Relaxed structures: Ima2 Ba2In2O5(100) on P-4m2 InGaSb2(112) [zincblende (110)]

3 cells of Ba2In2O5(100) on 2 of InGaSb2(112), with [010] along [1-10]; the film is strained by +2.9% and +0.2% in the plane and −1.5% along its normal. The learned potential PET-MAD placed the film on the substrate, for up to three pairs of terminations. DFT then relaxed up to 6 Å on each side of the interface, with the rest of the substrate held and the rest of the film rigid, and the same atoms of each slab alone.

The strained slab of Ima2 Ba2In2O5(100) alone (36 Ba, 36 In and 90 O atoms), relaxed in r2SCAN+rVV10:
162
Lattice="6.2857 0 0 0 17.9242 0 0 0 40.32" pbc="T T F"
O 0.302 4.807 7.305
O 0.3 10.776 7.307
O 0.302 16.752 7.306
In 2.044 4.791 7.962
In 2.042 10.763 7.963
In 2.044 16.74 7.962
O 3.179 4.775 9.508
O 3.179 10.75 9.506
O 3.179 16.726 9.508
O 5.517 1.961 9.873
O 5.516 7.932 9.874
O 5.516 13.908 9.874
Ba 5.745 4.672 10.087
Ba 5.744 10.644 10.088
Ba 5.745 16.618 10.087
Ba 3.028 1.785 10.2
Ba 3.027 7.759 10.201
Ba 3.027 13.734 10.201
O 1.188 0.239 11.787
O 1.264 3.259 11.82
O 1.188 6.214 11.788
O 1.264 9.233 11.82
O 1.188 12.189 11.787
O 1.264 15.208 11.821
In 5.931 1.776 11.901
In 5.93 7.75 11.902
In 5.93 13.725 11.901
O 4.292 0.27 12.088
In 2.737 4.77 12.082
O 4.292 6.244 12.089
In 2.737 10.745 12.082
O 4.292 12.219 12.089
In 2.737 16.72 12.082
O 4.275 3.296 12.154
O 4.274 9.271 12.154
O 4.274 15.246 12.154
Ba 2.609 1.76 13.767
Ba 5.979 4.753 13.762
Ba 2.609 7.735 13.767
Ba 5.979 10.728 13.762
Ba 2.609 13.71 13.767
Ba 5.979 16.702 13.762
O 6.238 1.916 14.229
O 2.371 4.881 14.223
O 6.238 7.891 14.229
O 2.371 10.856 14.223
O 6.238 13.866 14.229
O 2.371 16.831 14.223
In 5.46 1.601 16.09
O 3.587 2.541 16.089
In 3.141 4.591 16.089
O 5.012 5.528 16.09
In 5.46 7.576 16.09
O 3.587 8.516 16.089
In 3.141 10.566 16.089
O 5.012 11.503 16.09
In 5.46 13.55 16.09
O 3.587 14.491 16.089
In 3.141 16.541 16.089
O 5.012 17.478 16.09
O 6.238 1.918 17.95
O 6.238 7.893 17.95
O 6.238 13.868 17.95
O 2.368 4.886 17.953
O 2.368 10.861 17.953
O 2.368 16.835 17.953
Ba 2.609 1.761 18.41
Ba 5.981 4.748 18.417
Ba 2.609 7.736 18.41
Ba 5.981 10.722 18.417
Ba 2.609 13.711 18.41
Ba 5.981 16.697 18.417
O 4.318 0.278 20.049
O 4.318 6.253 20.049
O 4.318 12.227 20.049
O 4.267 3.26 20.057
O 4.267 9.235 20.057
O 4.267 15.21 20.057
In 5.867 1.788 20.201
In 2.724 4.777 20.201
In 5.867 7.762 20.201
In 2.724 10.752 20.201
In 5.867 13.737 20.201
In 2.724 16.727 20.201
O 1.125 0.274 20.346
O 1.125 6.248 20.346
O 1.125 12.223 20.346
O 1.174 3.267 20.351
O 1.174 9.242 20.351
O 1.174 15.216 20.351
Ba 2.836 1.766 21.986
Ba 5.752 4.748 21.991
Ba 2.836 7.74 21.986
Ba 5.752 10.723 21.991
Ba 2.836 13.715 21.986
Ba 5.752 16.697 21.991
O 5.514 1.894 22.447
O 5.514 7.869 22.447
O 5.514 13.844 22.447
O 3.095 4.904 22.452
O 3.095 10.879 22.452
O 3.095 16.853 22.452
In 6.284 1.604 24.313
O 1.869 2.541 24.314
In 2.317 4.588 24.313
O 0.445 5.529 24.313
In 6.284 7.579 24.313
O 1.869 8.516 24.314
In 2.317 10.563 24.313
O 0.445 11.503 24.313
In 6.284 13.553 24.313
O 1.869 14.491 24.314
In 2.317 16.538 24.313
O 0.445 17.478 24.313
O 5.511 1.899 26.177
O 3.095 4.906 26.174
O 5.511 7.873 26.177
O 3.095 10.88 26.174
O 5.511 13.848 26.177
O 3.095 16.855 26.174
Ba 2.838 1.76 26.641
Ba 5.752 4.749 26.634
Ba 2.838 7.735 26.641
Ba 5.752 10.723 26.634
Ba 2.838 13.71 26.641
Ba 5.752 16.698 26.634
O 1.179 3.3 28.241
O 1.179 9.275 28.241
O 1.179 15.25 28.241
O 1.159 0.268 28.31
In 2.715 4.773 28.306
O 1.159 6.243 28.31
In 2.715 10.748 28.306
O 1.159 12.218 28.31
In 2.715 16.723 28.306
In 5.803 1.777 28.497
In 5.803 7.751 28.497
In 5.803 13.726 28.497
O 4.248 0.247 28.619
O 4.192 3.271 28.568
O 4.248 6.221 28.619
O 4.192 9.246 28.568
O 4.248 12.196 28.619
O 4.192 15.221 28.568
Ba 2.42 1.792 30.204
Ba 2.42 7.767 30.204
Ba 2.42 13.742 30.204
Ba 6.013 4.681 30.329
Ba 6.013 10.656 30.329
Ba 6.013 16.63 30.329
O 6.202 1.958 30.519
O 6.202 7.933 30.519
O 6.202 13.908 30.519
O 2.258 4.748 31.006
O 2.258 10.723 31.006
O 2.258 16.698 31.006
In 3.468 4.784 32.504
In 3.468 10.758 32.504
In 3.468 16.733 32.504
O 5.22 4.821 33.15
O 5.22 10.795 33.15
O 5.22 16.77 33.15
